Relaxed crystal structures

VO (P3m1), relaxed in r2SCAN+U:
{"group": "P3m1", "cell": {"a": 3.115, "c": 21.809}, "sites": [["V", "1b", "1/3", "2/3", 0.056], ["V", "1a", 0, 0, 0.1633], ["V", "1c", "2/3", "1/3", 0.2717], ["V", "1b", "1/3", "2/3", 0.379], ["V", "1b", "1/3", "2/3", 0.4951], ["V", "1c", "2/3", "1/3", 0.6015], ["V", "1c", "2/3", "1/3", 0.7176], ["V", "1b", "1/3", "2/3", 0.824], ["V", "1b", "1/3", "2/3", 0.94], ["O", "1a", 0, 0, -0.0022], ["O", "1c", "2/3", "1/3", 0.1094], ["O", "1b", "1/3", "2/3", 0.2175], ["O", "1a", 0, 0, 0.3256], ["O", "1c", "2/3", "1/3", 0.437], ["O", "1a", 0, 0, 0.5483], ["O", "1b", "1/3", "2/3", 0.6596], ["O", "1a", 0, 0, 0.7709], ["O", "1c", "2/3", "1/3", 0.8823]]}

VO (R3m), relaxed in r2SCAN+U:
{"group": "R3m", "cell": {"a": 3.109, "c": 58.542}, "sites": [["V", "3a", 0, 0, 0.6874], ["V", "3a", 0, 0, 0.0608], ["V", "3a", 0, 0, 0.1041], ["V", "3a", 0, 0, 0.8105], ["V", "3a", 0, 0, 0.8537], ["V", "3a", 0, 0, 0.897], ["V", "3a", 0, 0, 0.9402], ["V", "3a", 0, 0, 0.3136], ["O", "3a", 0, 0, 0.0005], ["O", "3a", 0, 0, 0.3742], ["O", "3a", 0, 0, 0.7491], ["O", "3a", 0, 0, 0.4573], ["O", "3a", 0, 0, 0.1656], ["O", "3a", 0, 0, 0.542], ["O", "3a", 0, 0, 0.2518], ["O", "3a", 0, 0, 0.6268]]}
